Relaxed point defects in SnS (Pnma)

Each is one defect in a periodic cell, named by the atoms that it adds and removes. Nearby atoms may have rearranged, and its site needn't be the most stable one. Unless it was free, the lattice is the bulk crystal's, which may come from another functional.

One interstitial Se atom (S24SeSn24, charge -2), relaxed in r2SCAN+rVV10:
49
Lattice="0 -3.956 -8.8889 0 -11.868 0 -11.1759 0 -4.4445" pbc="T T T"
Sn -9.811 -10.837 -12.776
S -9.541 -4.956 -11.105
S -9.541 -12.879 -11.038
S -9.491 -8.899 -11.014
Sn -6.92 -12.813 -10.587
Sn -6.862 -8.914 -10.604
Sn -6.938 -5.023 -10.573
S -2.92 -14.755 -9.988
Sn -1.482 -5.003 -9.388
Sn -1.45 -12.737 -9.29
S -3.892 -8.824 -9.071
S -4.153 -5.366 -9.016
S -7.182 -3 -8.898
S -3.969 -12.348 -8.807
S -6.815 -10.85 -8.799
S -7.23 -7.004 -8.822
Sn -9.571 -10.884 -8.415
Sn -9.837 -6.933 -8.342
Sn -9.811 -2.953 -8.348
Sn -4.155 -2.99 -7.655
Sn -4.215 -7.032 -7.174
Sn -4.16 -10.583 -7.115
S -1.62 -6.873 -7
S -1.629 -3.2 -6.977
S -1.512 -10.771 -6.84
S -9.369 -12.914 -6.592
S -9.497 -8.913 -6.595
S -9.488 -4.944 -6.594
Sn -6.783 -12.921 -6.232
Sn -6.92 -8.879 -6.205
Sn -6.852 -4.997 -6.145
Sn -1.361 -5.018 -5.159
Sn -1.324 -12.867 -5.06
Sn -1.257 -8.908 -4.982
S -3.919 -12.772 -4.56
S -3.933 -4.974 -4.628
S -7.253 -10.913 -4.519
S -3.842 -8.873 -4.378
S -7.19 -6.968 -4.371
S -7.105 -3.021 -4.418
Sn -9.895 -10.859 -3.964
Sn -9.734 -2.927 -4.004
Se -0.966 -10.976 -3.149
Sn -4.758 -10.865 -2.999
Sn -4.165 -2.989 -2.848
Sn -4.171 -6.857 -2.726
S -1.579 -2.99 -2.487
S -1.578 -6.914 -2.316
Sn -1.295 -4.891 -0.616

One interstitial Se atom (S24SeSn24), loosely relaxed in r2SCAN+rVV10:
49
Lattice="0 -3.956 -8.8889 0 -11.868 0 -11.1759 0 -4.4445" pbc="T T T"
Sn -9.775 -10.849 -12.772
S -9.554 -4.944 -11.076
S -9.565 -12.895 -10.985
S -9.498 -8.896 -11.014
Sn -6.954 -12.903 -10.584
Sn -6.862 -8.88 -10.646
Sn -6.941 -4.988 -10.572
Sn -1.462 -5.001 -9.3
Sn -1.441 -12.736 -9.208
S -3.953 -8.86 -9.051
S -4.113 -4.955 -8.976
S -7.189 -6.973 -8.858
S -6.912 -10.896 -8.832
S -7.197 -3.027 -8.831
S -4.009 -12.74 -8.742
Sn -9.415 -10.862 -8.412
Sn -9.805 -6.92 -8.321
Sn -9.794 -2.963 -8.324
Sn -4.318 -6.916 -7.297
Sn -4.255 -2.995 -7.158
Sn -4.164 -10.762 -7.131
S -1.693 -6.797 -7.086
S -1.669 -3.137 -6.991
S -1.538 -10.837 -6.883
S -9.386 -12.871 -6.602
S -9.419 -8.918 -6.621
S -9.529 -4.974 -6.542
Sn -6.835 -12.934 -6.191
Sn -6.853 -8.869 -6.181
Sn -6.911 -5.012 -6.106
Sn -1.359 -5.017 -5.181
Sn -1.277 -12.948 -5.104
Sn -1.3 -8.839 -5.118
S -3.866 -12.788 -4.565
S -3.895 -8.848 -4.554
S -7.276 -10.906 -4.516
S -3.948 -4.955 -4.542
S -7.134 -3.027 -4.373
S -7.174 -7.001 -4.33
Sn -9.745 -2.933 -3.962
Sn -9.897 -10.854 -3.936
Se -0.903 -10.907 -3.191
Sn -4.805 -10.842 -3.097
Sn -4.16 -6.92 -2.757
Sn -4.145 -2.954 -2.798
S -1.579 -2.947 -2.385
S -1.586 -6.979 -2.276
S -2.552 -10.725 -1.725
Sn -1.332 -4.923 -0.593

One interstitial Se atom (S24SeSn24, charge +2), loosely relaxed in r2SCAN+rVV10:
49
Lattice="0 -3.956 -8.8889 0 -11.868 0 -11.1759 0 -4.4445" pbc="T T T"
Sn -9.937 -14.972 -12.785
Sn -9.856 -10.893 -12.742
Sn -9.8 -7.029 -12.721
S -9.547 -12.976 -10.99
S -9.552 -9.001 -10.949
S -9.639 -5.066 -10.943
Sn -6.919 -8.979 -10.555
Sn -7.057 -5.138 -10.613
Sn -7.27 -13.099 -10.072
S -4.028 -4.514 -9.349
S -3.963 -12.625 -8.904
S -3.992 -8.852 -8.914
S -7.197 -7.065 -8.767
S -7.166 -11.046 -8.722
S -7.276 -3.208 -8.67
Sn -9.85 -10.955 -8.278
Sn -9.831 -6.964 -8.275
Sn -10.025 -3.134 -8.177
Sn -4.161 -6.829 -7.262
S -1.535 -6.558 -7.252
Sn -4.238 -2.755 -7.267
Sn -4.222 -10.745 -7.091
S -1.62 -2.797 -6.856
S -1.599 -10.839 -6.761
S -9.663 -12.988 -6.534
S -9.631 -9.037 -6.514
S -9.556 -5.063 -6.457
Sn -7.05 -13.067 -6.084
Sn -7.063 -9.081 -6.052
Sn -6.896 -5.083 -6.074
Sn -1.235 -8.759 -5.197
Sn -1.366 -4.846 -5.228
S -3.764 -8.237 -5.13
Sn -1.359 -12.813 -5.025
S -3.969 -4.657 -4.724
S -4.053 -12.767 -4.435
S -7.42 -11.183 -4.424
S -7.285 -7.026 -4.369
S -7.166 -3.151 -4.259
Se -5.519 -9.197 -3.019
Sn -4.108 -6.648 -2.903
Sn -4.259 -2.996 -2.784
S -1.611 -10.475 -2.72
Sn -3.929 -11.16 -2.56
S -1.543 -6.804 -2.37
S -1.623 -2.974 -2.315
Sn -1.384 -8.768 -0.614
Sn -1.297 -0.991 -0.636
Sn -1.357 -4.947 -0.541

One interstitial Se atom (S24SeSn24, charge +4), loosely relaxed in r2SCAN+rVV10:
49
Lattice="0 -3.956 -8.8889 0 -11.868 0 -11.1759 0 -4.4445" pbc="T T T"
Sn -9.807 -14.802 -12.477
Sn -9.761 -10.844 -12.506
Sn -9.787 -6.988 -12.524
S -9.56 -4.984 -10.815
S -9.599 -12.78 -10.624
S -9.572 -9.002 -10.642
Sn -6.853 -8.904 -10.491
Sn -6.923 -12.951 -10.44
Sn -6.925 -5 -10.445
Sn -1.365 -12.611 -9.377
S -3.962 -8.799 -9.212
S -3.98 -4.902 -9.177
S -3.966 -12.762 -9.078
S -6.915 -10.97 -8.682
S -7.128 -7.003 -8.691
S -7.116 -3.059 -8.655
Sn -9.817 -6.919 -8.207
Sn -9.757 -2.973 -8.196
Sn -9.355 -10.891 -8.146
Sn -4.44 -6.858 -7.485
Sn -4.233 -10.776 -7.405
Sn -4.292 -2.961 -7.393
S -1.577 -3.149 -7.128
S -1.52 -10.781 -7.014
S -1.587 -6.766 -6.992
S -9.557 -12.78 -6.453
S -9.586 -9.007 -6.459
S -9.589 -4.983 -6.426
Sn -6.876 -12.974 -5.962
Sn -6.956 -8.891 -5.998
Sn -6.941 -5.006 -5.979
Sn -1.602 -8.745 -5.482
Sn -1.42 -13.129 -5.347
Sn -1.386 -4.944 -5.11
S -3.998 -12.758 -4.747
S -4.011 -8.815 -4.73
S -3.998 -4.862 -4.686
S -7.157 -10.937 -4.247
S -7.148 -7.016 -4.213
S -7.179 -3.069 -4.187
Se -0.921 -10.8 -3.813
Sn -4.643 -10.844 -3.092
Sn -4.224 -6.815 -2.894
Sn -4.243 -2.902 -2.935
S -1.561 -2.84 -2.678
S -1.542 -6.961 -2.541
S -1.943 -10.86 -1.945
Sn -1.282 -4.929 -0.871
Sn -1.383 -1.276 -0.589

One interstitial Se atom (S24SeSn24, charge -1, atomic moments summing to 0.7 μB), relaxed in r2SCAN+rVV10:
49
Lattice="0 -3.956 -8.8889 0 -11.868 0 -11.1759 0 -4.4445" pbc="T T T"
Sn -9.902 -14.818 -12.806
Sn -9.801 -10.838 -12.778
S -9.537 -4.96 -11.082
S -9.56 -12.862 -10.99
S -9.502 -8.913 -11.005
Sn -6.943 -12.86 -10.606
Sn -6.87 -8.908 -10.618
Sn -6.928 -5.026 -10.564
Sn -1.468 -5.043 -9.381
Sn -1.447 -12.728 -9.321
S -3.922 -8.826 -9.036
S -4.135 -5.305 -8.982
S -3.989 -12.387 -8.865
S -7.177 -3.012 -8.881
S -6.915 -10.895 -8.82
S -7.223 -7.005 -8.828
Sn -9.535 -10.865 -8.355
Sn -9.829 -6.92 -8.33
Sn -9.795 -2.951 -8.34
Sn -4.149 -2.977 -7.624
Sn -4.235 -7.011 -7.163
Sn -4.152 -10.637 -7.119
S -1.629 -6.867 -6.98
S -1.603 -3.126 -6.992
S -1.524 -10.799 -6.849
S -9.36 -12.893 -6.599
S -9.463 -8.907 -6.591
S -9.5 -4.951 -6.574
Sn -6.783 -12.935 -6.208
Sn -6.881 -8.875 -6.181
Sn -6.866 -4.996 -6.142
Sn -1.366 -4.99 -5.164
Sn -1.3 -12.888 -5.09
Sn -1.263 -8.891 -5.014
S -3.896 -12.786 -4.587
S -3.947 -4.933 -4.64
S -7.256 -10.915 -4.515
S -3.855 -8.87 -4.408
S -7.184 -6.973 -4.361
S -7.123 -3.032 -4.4
Sn -9.746 -2.939 -3.967
Se -0.941 -10.966 -3.109
Sn -4.772 -10.877 -3.039
Sn -4.173 -2.969 -2.864
Sn -4.176 -6.85 -2.748
S -1.587 -2.98 -2.466
S -1.58 -6.898 -2.347
S -2.832 -10.825 -1.241
Sn -1.322 -4.901 -0.616

One interstitial Se atom (S24SeSn24, charge +1, atomic moments summing to 0.7 μB), loosely relaxed in r2SCAN+rVV10:
49
Lattice="0 -3.956 -8.8889 0 -11.868 0 -11.1759 0 -4.4445" pbc="T T T"
Sn -9.89 -14.816 -12.739
S -9.49 -8.914 -11.025
S -9.528 -4.956 -11.028
S -9.579 -12.879 -10.921
Sn -6.848 -8.876 -10.653
Sn -6.952 -12.92 -10.563
Sn -6.92 -4.965 -10.536
Sn -1.49 -12.854 -9.25
Sn -1.394 -5.122 -9.299
S -3.951 -8.842 -9.061
S -7.186 -6.957 -8.862
S -4.054 -4.955 -8.936
S -4.048 -12.783 -8.841
S -6.92 -10.903 -8.845
S -7.192 -3.03 -8.784
Sn -9.425 -10.828 -8.387
Sn -9.812 -6.939 -8.305
Sn -9.801 -2.958 -8.328
Sn -4.351 -6.926 -7.287
Sn -4.205 -10.79 -7.213
Sn -4.25 -2.986 -7.157
S -1.544 -10.885 -6.95
S -1.692 -6.759 -6.995
S -1.644 -3.075 -6.918
S -9.439 -12.829 -6.619
S -9.382 -8.901 -6.588
S -9.552 -4.994 -6.538
Sn -6.867 -12.92 -6.184
Sn -6.837 -8.856 -6.154
Sn -6.934 -5.003 -6.102
Sn -1.298 -8.821 -5.325
Sn -1.292 -12.896 -5.08
Sn -1.379 -4.964 -5.079
S -3.922 -12.772 -4.621
S -3.833 -8.852 -4.573
S -7.245 -10.902 -4.484
S -3.963 -4.922 -4.53
S -7.142 -3.004 -4.37
S -7.157 -6.999 -4.311
Sn -9.764 -6.917 -3.895
Sn -9.732 -2.947 -3.922
Se -0.931 -10.642 -3.257
Sn -4.797 -10.819 -3.152
Sn -4.159 -6.918 -2.774
Sn -4.158 -2.91 -2.794
S -1.57 -2.928 -2.391
S -1.584 -6.995 -2.293
S -2.515 -11.014 -1.755
Sn -1.326 -4.979 -0.626

One interstitial Se atom (S24SeSn24, charge +3, atomic moments summing to 0.7 μB), loosely relaxed in r2SCAN+rVV10:
49
Lattice="0 -3.956 -8.8889 0 -11.868 0 -11.1759 0 -4.4445" pbc="T T T"
Sn -9.909 -14.939 -12.737
Sn -9.865 -10.904 -12.73
Sn -9.782 -7.021 -12.723
S -9.565 -12.959 -10.961
S -9.556 -9.009 -10.946
S -9.633 -5.052 -10.924
Sn -6.93 -8.993 -10.56
Sn -7.06 -5.115 -10.602
Sn -7.292 -13.061 -10.021
S -4.037 -4.563 -9.322
S -4.002 -8.851 -8.973
S -4.008 -12.707 -8.936
S -7.176 -7.078 -8.754
S -7.179 -11.012 -8.69
S -7.258 -3.194 -8.652
Sn -9.818 -6.964 -8.297
Sn -9.861 -10.946 -8.248
Sn -10.005 -3.094 -8.13
Sn -4.158 -6.822 -7.328
Sn -4.237 -2.804 -7.271
S -1.522 -6.611 -7.218
Sn -4.233 -10.76 -7.136
S -1.606 -10.855 -6.805
S -1.622 -2.818 -6.847
S -9.611 -12.959 -6.478
S -9.663 -9.005 -6.508
S -9.566 -5.067 -6.47
Sn -7.097 -9.016 -6.147
Sn -6.914 -5.06 -6.069
Sn -6.983 -13.041 -6.024
Sn -1.24 -8.767 -5.243
S -3.796 -8.292 -5.202
Sn -1.329 -4.868 -5.221
Sn -1.361 -12.804 -5.019
S -3.985 -4.686 -4.687
S -4.07 -12.753 -4.436
S -7.346 -11.094 -4.352
S -7.271 -7.029 -4.384
S -7.149 -3.14 -4.235
Sn -4.072 -6.715 -3.068
Se -5.549 -9.174 -3.043
S -1.606 -10.522 -2.665
Sn -4.249 -2.98 -2.743
Sn -3.943 -11.165 -2.526
S -1.596 -6.838 -2.399
S -1.609 -2.947 -2.334
Sn -1.406 -8.795 -0.601
Sn -1.375 -4.938 -0.572
Sn -1.283 -0.968 -0.646

One interstitial Se atom (S24SeSn24, charge +3, atomic moments summing to 0.7 μB), relaxed in HSE06:
49
Lattice="0 -3.956 -8.8889 0 -11.868 0 -11.1759 0 -4.4445" pbc="T T T"
Sn -9.892 -14.934 -12.73
Sn -9.836 -10.891 -12.739
Sn -9.781 -7.018 -12.717
S -9.543 -12.958 -10.945
S -9.561 -9 -10.944
S -9.641 -5.041 -10.93
Sn -6.94 -8.976 -10.572
Sn -7.068 -5.121 -10.602
Sn -7.297 -13.064 -9.991
S -4.034 -4.536 -9.36
S -4.008 -8.865 -8.98
S -4 -12.714 -8.93
S -7.19 -7.06 -8.768
S -7.168 -11.023 -8.691
S -7.246 -3.177 -8.644
Sn -9.847 -10.944 -8.252
Sn -9.809 -6.952 -8.291
Sn -9.994 -3.085 -8.118
Sn -4.163 -6.843 -7.313
Sn -4.226 -2.807 -7.285
Sn -4.224 -10.768 -7.15
S -1.539 -6.612 -7.225
S -1.601 -10.858 -6.812
S -1.621 -2.823 -6.849
S -9.622 -12.951 -6.456
S -9.65 -9.004 -6.518
S -9.557 -5.06 -6.45
Sn -7.088 -9.01 -6.128
Sn -6.906 -5.049 -6.057
Sn -6.997 -13.032 -6.02
Sn -1.252 -8.773 -5.25
S -3.817 -8.33 -5.193
Sn -1.327 -4.873 -5.232
Sn -1.378 -12.809 -5.022
S -3.981 -4.7 -4.684
S -4.078 -12.751 -4.422
S -7.338 -11.076 -4.357
S -7.255 -7.016 -4.384
S -7.149 -3.127 -4.216
Sn -4.077 -6.737 -3.101
Se -5.567 -9.195 -2.999
S -1.62 -10.516 -2.69
Sn -4.249 -2.992 -2.733
Sn -3.927 -11.163 -2.553
S -1.616 -6.838 -2.409
S -1.611 -2.957 -2.343
Sn -1.412 -8.79 -0.607
Sn -1.392 -4.947 -0.575
Sn -1.292 -0.992 -0.645

One interstitial Se atom (S24SeSn24, charge +2), relaxed in HSE06:
49
Lattice="0 -3.956 -8.8889 0 -11.868 0 -11.1759 0 -4.4445" pbc="T T T"
Sn -9.912 -14.959 -12.782
Sn -9.828 -10.885 -12.741
Sn -9.788 -7.022 -12.717
S -9.541 -12.97 -10.975
S -9.636 -5.049 -10.952
S -9.565 -8.994 -10.943
Sn -6.941 -8.972 -10.56
Sn -7.06 -5.136 -10.623
Sn -7.282 -13.096 -10.046
S -4.034 -4.518 -9.371
S -3.958 -12.629 -8.909
S -3.997 -8.85 -8.927
S -7.199 -7.048 -8.781
S -7.166 -11.053 -8.707
S -7.277 -3.203 -8.67
Sn -9.836 -10.951 -8.278
Sn -9.823 -6.955 -8.276
Sn -10.015 -3.124 -8.159
Sn -4.171 -6.833 -7.264
Sn -4.228 -2.765 -7.287
S -1.553 -6.566 -7.241
Sn -4.211 -10.744 -7.104
S -1.619 -2.796 -6.856
S -1.595 -10.846 -6.761
S -9.662 -12.984 -6.518
S -9.621 -9.022 -6.527
S -9.551 -5.062 -6.446
Sn -7.055 -13.066 -6.094
Sn -7.053 -9.071 -6.064
Sn -6.898 -5.074 -6.057
Sn -1.27 -8.769 -5.18
Sn -1.368 -4.849 -5.232
S -3.792 -8.252 -5.126
Sn -1.366 -12.819 -5.015
S -3.964 -4.658 -4.737
S -4.057 -12.768 -4.431
S -7.401 -11.182 -4.442
S -7.258 -7.023 -4.358
S -7.161 -3.14 -4.241
Se -5.524 -9.221 -2.995
Sn -4.099 -6.649 -2.925
Sn -4.25 -3.004 -2.783
S -1.629 -10.481 -2.728
Sn -3.937 -11.165 -2.567
S -1.538 -6.812 -2.373
S -1.622 -2.983 -2.322
Sn -1.383 -8.773 -0.618
Sn -1.319 -1.013 -0.628
Sn -1.371 -4.951 -0.545

One interstitial Se atom (S24SeSn24, charge +1, atomic moments summing to 0.7 μB), relaxed in HSE06:
49
Lattice="0 -3.956 -8.8889 0 -11.868 0 -11.1759 0 -4.4445" pbc="T T T"
Sn -9.883 -14.821 -12.727
S -9.492 -8.91 -11.015
S -9.533 -4.956 -11.014
S -9.589 -12.89 -10.91
Sn -6.852 -8.882 -10.65
Sn -6.967 -12.912 -10.554
Sn -6.929 -4.976 -10.518
Sn -1.488 -12.836 -9.267
Sn -1.394 -5.137 -9.287
S -3.943 -8.833 -9.065
S -4.037 -4.951 -8.951
S -4.033 -12.776 -8.848
S -6.92 -10.904 -8.829
S -7.185 -6.973 -8.841
S -7.184 -3.03 -8.775
Sn -9.411 -10.834 -8.379
Sn -9.805 -6.943 -8.296
Sn -9.787 -2.957 -8.312
Sn -4.342 -6.909 -7.302
Sn -4.21 -10.785 -7.213
Sn -4.244 -2.992 -7.17
S -1.549 -10.886 -6.98
S -1.685 -6.792 -7
S -1.642 -3.052 -6.933
S -9.447 -12.825 -6.598
S -9.381 -8.907 -6.573
S -9.541 -4.999 -6.521
Sn -6.88 -12.929 -6.179
Sn -6.851 -8.852 -6.145
Sn -6.934 -4.997 -6.092
Sn -1.319 -8.853 -5.323
Sn -1.3 -12.877 -5.095
Sn -1.39 -4.958 -5.103
S -3.932 -12.788 -4.63
S -3.869 -8.82 -4.594
S -7.248 -10.908 -4.478
S -3.963 -4.921 -4.548
S -7.136 -3.004 -4.36
S -7.154 -6.999 -4.306
Sn -9.755 -6.922 -3.879
Sn -9.716 -2.945 -3.91
Se -0.921 -10.651 -3.256
Sn -4.785 -10.818 -3.179
Sn -4.161 -6.904 -2.773
Sn -4.164 -2.919 -2.801
S -1.58 -2.925 -2.401
S -1.585 -6.981 -2.311
S -2.497 -11.009 -1.761
Sn -1.33 -4.976 -0.646

One interstitial Se atom (S24SeSn24), relaxed in HSE06:
49
Lattice="0 -3.956 -8.8889 0 -11.868 0 -11.1759 0 -4.4445" pbc="T T T"
Sn -9.885 -14.813 -12.812
Sn -9.769 -10.853 -12.762
S -9.563 -4.946 -11.064
S -9.568 -12.897 -10.97
S -9.497 -8.903 -11.001
Sn -6.956 -12.904 -10.583
Sn -6.862 -8.882 -10.646
Sn -6.954 -4.992 -10.549
Sn -1.462 -5.019 -9.31
Sn -1.441 -12.729 -9.231
S -3.943 -8.856 -9.055
S -4.098 -4.945 -8.989
S -3.994 -12.741 -8.754
S -6.925 -10.898 -8.818
S -7.185 -6.989 -8.834
S -7.194 -3.018 -8.814
Sn -9.422 -10.862 -8.401
Sn -9.798 -6.924 -8.313
Sn -9.789 -2.97 -8.315
Sn -4.304 -6.9 -7.315
Sn -4.255 -3 -7.168
Sn -4.172 -10.76 -7.135
S -1.689 -6.81 -7.093
S -1.673 -3.122 -7.016
S -1.545 -10.837 -6.911
S -9.373 -12.881 -6.584
S -9.408 -8.919 -6.604
S -9.518 -4.979 -6.526
Sn -6.835 -12.937 -6.178
Sn -6.859 -8.865 -6.161
Sn -6.912 -5.006 -6.091
Sn -1.373 -5.01 -5.201
Sn -1.291 -12.931 -5.116
Sn -1.313 -8.863 -5.119
S -3.882 -12.796 -4.573
S -3.915 -8.83 -4.568
S -3.949 -4.949 -4.559
S -7.271 -10.912 -4.509
S -7.129 -3.022 -4.361
S -7.173 -6.997 -4.322
Sn -9.732 -2.936 -3.944
Se -0.914 -10.91 -3.191
Sn -4.791 -10.839 -3.113
Sn -4.164 -6.908 -2.766
Sn -4.143 -2.957 -2.801
S -1.586 -2.961 -2.404
S -1.592 -6.966 -2.293
S -2.542 -10.716 -1.732
Sn -1.333 -4.916 -0.612

One interstitial Se atom (S24SeSn24, charge -1, atomic moments summing to 0.7 μB), relaxed in HSE06:
49
Lattice="0 -3.956 -8.8889 0 -11.868 0 -11.1759 0 -4.4445" pbc="T T T"
Sn -9.895 -14.817 -12.802
Sn -9.79 -10.84 -12.764
S -9.545 -4.955 -11.069
S -9.561 -12.868 -10.973
S -9.505 -8.916 -10.99
Sn -6.949 -12.856 -10.599
Sn -6.879 -8.908 -10.607
Sn -6.939 -5.034 -10.551
Sn -1.463 -5.042 -9.39
Sn -1.45 -12.724 -9.337
S -3.916 -8.826 -9.045
S -4.119 -5.289 -8.994
S -3.98 -12.392 -8.879
S -7.175 -3.01 -8.874
S -6.925 -10.897 -8.81
S -7.216 -7.011 -8.803
Sn -9.529 -10.864 -8.335
Sn -9.817 -6.919 -8.322
Sn -9.79 -2.962 -8.33
Sn -4.147 -2.974 -7.626
Sn -4.224 -7.002 -7.185
Sn -4.156 -10.643 -7.129
S -1.628 -6.876 -6.991
S -1.602 -3.112 -7.011
S -1.532 -10.803 -6.866
S -9.353 -12.903 -6.588
S -9.459 -8.903 -6.575
S -9.494 -4.956 -6.555
Sn -6.783 -12.933 -6.204
Sn -6.89 -8.881 -6.172
Sn -6.868 -4.991 -6.128
Sn -1.374 -4.983 -5.186
Sn -1.311 -12.876 -5.093
Sn -1.278 -8.911 -5.018
S -3.947 -4.929 -4.657
S -3.907 -12.79 -4.589
S -7.26 -10.924 -4.508
S -3.875 -8.862 -4.426
S -7.179 -6.977 -4.356
S -7.124 -3.024 -4.387
Sn -9.739 -2.943 -3.945
Se -0.94 -10.968 -3.101
Sn -4.763 -10.876 -3.052
Sn -4.168 -2.973 -2.867
Sn -4.175 -6.843 -2.761
S -1.59 -2.986 -2.477
S -1.583 -6.895 -2.368
S -2.822 -10.816 -1.255
Sn -1.328 -4.899 -0.636

One interstitial Se atom (S24SeSn24, charge -2), loosely relaxed in HSE06:
49
Lattice="0 -3.956 -8.8889 0 -11.868 0 -11.1759 0 -4.4445" pbc="T T T"
Sn -9.801 -10.84 -12.763
S -9.548 -4.957 -11.089
S -9.539 -12.881 -11.015
S -9.489 -8.9 -11.004
Sn -6.921 -12.812 -10.58
Sn -6.866 -8.916 -10.591
Sn -6.944 -5.03 -10.565
S -2.922 -14.753 -9.978
Sn -1.479 -5.004 -9.402
Sn -1.461 -12.735 -9.311
S -3.886 -8.818 -9.079
S -4.139 -5.359 -9.024
S -7.179 -3.003 -8.894
S -3.962 -12.348 -8.815
S -6.813 -10.856 -8.792
S -7.223 -7.005 -8.802
Sn -9.577 -10.876 -8.403
Sn -9.826 -6.934 -8.329
Sn -9.8 -2.957 -8.331
Sn -4.152 -2.992 -7.667
Sn -4.198 -7.023 -7.191
Sn -4.159 -10.581 -7.124
S -1.615 -6.894 -7.011
S -1.626 -3.184 -7.004
S -1.52 -10.774 -6.861
S -9.373 -12.91 -6.583
S -9.496 -8.912 -6.572
S -9.487 -4.95 -6.574
Sn -6.793 -12.924 -6.232
Sn -6.927 -8.881 -6.2
Sn -6.856 -4.993 -6.133
Sn -1.379 -5.015 -5.192
Sn -1.328 -12.845 -5.058
Sn -1.275 -8.934 -4.98
S -3.929 -12.77 -4.566
S -3.937 -4.976 -4.635
S -7.257 -10.92 -4.517
S -3.863 -8.865 -4.39
S -7.185 -6.971 -4.364
S -7.104 -3.019 -4.407
Sn -9.883 -10.858 -3.952
Sn -9.726 -2.932 -3.987
Se -0.961 -10.976 -3.142
Sn -4.746 -10.864 -3.01
Sn -4.161 -2.989 -2.855
Sn -4.166 -6.851 -2.73
S -1.583 -3.005 -2.511
S -1.576 -6.903 -2.336
Sn -1.305 -4.884 -0.636

One interstitial Se atom (S24SeSn24, charge +4), relaxed in HSE06:
49
Lattice="0 -3.956 -8.8889 0 -11.868 0 -11.1759 0 -4.4445" pbc="T T T"
Sn -9.821 -14.819 -12.493
Sn -9.757 -10.839 -12.514
Sn -9.817 -7.004 -12.478
S -9.542 -4.99 -10.799
S -9.6 -12.793 -10.672
S -9.546 -9.033 -10.611
Sn -6.957 -12.97 -10.5
Sn -6.869 -8.882 -10.53
Sn -6.939 -4.986 -10.457
Sn -1.38 -12.664 -9.399
S -3.976 -8.837 -9.197
S -3.912 -4.889 -9.209
S -3.962 -12.815 -9.081
S -6.943 -10.972 -8.735
S -7.115 -6.981 -8.71
S -7.136 -3.046 -8.682
Sn -9.749 -2.95 -8.268
Sn -9.82 -6.865 -8.219
Sn -9.296 -10.791 -8.058
Sn -4.5 -6.844 -7.557
Sn -4.294 -10.854 -7.424
Sn -4.219 -3.006 -7.374
S -1.546 -10.81 -7.094
S -1.561 -3.203 -7.071
S -1.528 -6.852 -6.85
S -9.563 -12.738 -6.53
S -9.534 -8.938 -6.421
S -9.599 -4.931 -6.448
Sn -6.918 -8.865 -5.973
Sn -6.983 -4.972 -5.983
Sn -6.845 -12.972 -5.949
Sn -1.858 -8.869 -5.623
Sn -1.382 -13.16 -5.29
Sn -1.41 -4.962 -4.994
S -4.008 -12.789 -4.731
S -4.072 -8.806 -4.668
S -3.997 -4.89 -4.636
S -7.153 -10.93 -4.256
S -7.159 -6.991 -4.211
S -7.209 -3.054 -4.182
Se -0.793 -10.617 -3.933
Sn -4.645 -10.934 -3.052
Sn -4.241 -2.912 -2.896
Sn -4.198 -6.789 -2.802
S -1.594 -2.89 -2.601
S -1.542 -6.944 -2.493
S -1.875 -10.807 -2.092
Sn -1.284 -4.917 -0.822
Sn -1.295 -1.208 -0.623
